Relaxed structures: AlP

In AlP, one Al atom in 18 was replaced by Mn, Pt or Au. All runs used one cell of 36 atoms, in which the atoms and the lattice relaxed.

Mn substituting for Al in AlP (P63/mmc), 1 in 18, spin-polarized, relaxed in r2SCAN (VASP):
{"group": "R-3m", "cell": {"a": 10.763, "c": 17.127}, "sites": [["Al", "3b", 0, 0, 0.5], ["Al", "6c", 0, 0, 0.1671], ["Al", "6c", 0, 0, 0.3338], ["Al", "18f", 0, 0.3336, 0], ["Al", "18g", 0, 0.3342, 0.5], ["Mn", "3a", 0, 0, 0], ["P", "18h", 0.1107, 0.5554, 0.0837], ["P", "18h", 0.1108, 0.5554, 0.749], ["P", "18h", 0.1108, 0.2216, 0.7502]]}

Mn substituting for Al in AlP (P63/mmc), 1 in 18, spin-polarized, relaxed in PBEsol (VASP):
{"group": "R-3m", "cell": {"a": 10.722, "c": 17.093}, "sites": [["Al", "3b", 0, 0, 0.5], ["Al", "6c", 0, 0, 0.1649], ["Al", "6c", 0, 0, 0.334], ["Al", "18f", 0, 0.3353, 0], ["Al", "18g", 0, 0.3355, 0.5], ["Mn", "3a", 0, 0, 0], ["P", "18h", 0.1099, 0.2198, 0.0787], ["P", "18h", 0.1099, 0.2198, 0.7507], ["P", "18h", 0.1101, 0.5551, 0.0847]]}

Pt substituting for Al in AlP (P63/mmc), 1 in 18, relaxed in r2SCAN (VASP):
{"group": "R-3m", "cell": {"a": 10.769, "c": 17.129}, "sites": [["Al", "3b", 0, 0, 0.5], ["Al", "6c", 0, 0, 0.1667], ["Al", "6c", 0, 0, 0.3347], ["Al", "18f", 0, 0.3369, 0], ["Al", "18g", 0, 0.3374, 0.5], ["P", "18h", 0.1091, 0.5545, 0.7453], ["P", "18h", 0.1094, 0.5547, 0.0853], ["P", "18h", 0.1096, 0.2192, 0.751], ["Pt", "3a", 0, 0, 0]]}

Pt substituting for Al in AlP (P63/mmc), 1 in 18, relaxed in PBEsol (VASP):
{"group": "R-3m", "cell": {"a": 10.737, "c": 17.168}, "sites": [["Al", "3b", 0, 0, 0.5], ["Al", "6c", 0, 0, 0.1665], ["Al", "6c", 0, 0, 0.3348], ["Al", "18f", 0, 0.3372, 0], ["Al", "18g", 0, 0.3378, 0.5], ["P", "18h", 0.1096, 0.5548, 0.0856], ["P", "18h", 0.1097, 0.2194, 0.7505], ["P", "18h", 0.11, 0.555, 0.7451], ["Pt", "3a", 0, 0, 0]]}

Au substituting for Al in AlP (P63/mmc), 1 in 18, relaxed in r2SCAN (VASP):
{"group": "R-3m", "cell": {"a": 10.782, "c": 17.238}, "sites": [["Al", "3b", 0, 0, 0.5], ["Al", "6c", 0, 0, 0.1679], ["Al", "6c", 0, 0, 0.3337], ["Al", "18f", 0, 0.3355, 0], ["Al", "18g", 0, 0.3356, 0.5], ["Au", "3a", 0, 0, 0], ["P", "18h", 0.1059, 0.553, 0.75], ["P", "18h", 0.1109, 0.2219, 0.7501], ["P", "18h", 0.1111, 0.2222, 0.4174]]}

Au substituting for Al in AlP (P63/mmc), 1 in 18, relaxed in PBEsol (VASP):
{"group": "R-3m", "cell": {"a": 10.735, "c": 17.314}, "sites": [["Al", "3b", 0, 0, 0.5], ["Al", "6c", 0, 0, 0.1683], ["Al", "6c", 0, 0, 0.3343], ["Al", "18f", 0, 0.3357, 0], ["Al", "18g", 0, 0.3364, 0.5], ["Au", "3a", 0, 0, 0], ["P", "18h", 0.1075, 0.5538, 0.7497], ["P", "18h", 0.1108, 0.5554, 0.0846], ["P", "18h", 0.1109, 0.2218, 0.7495]]}
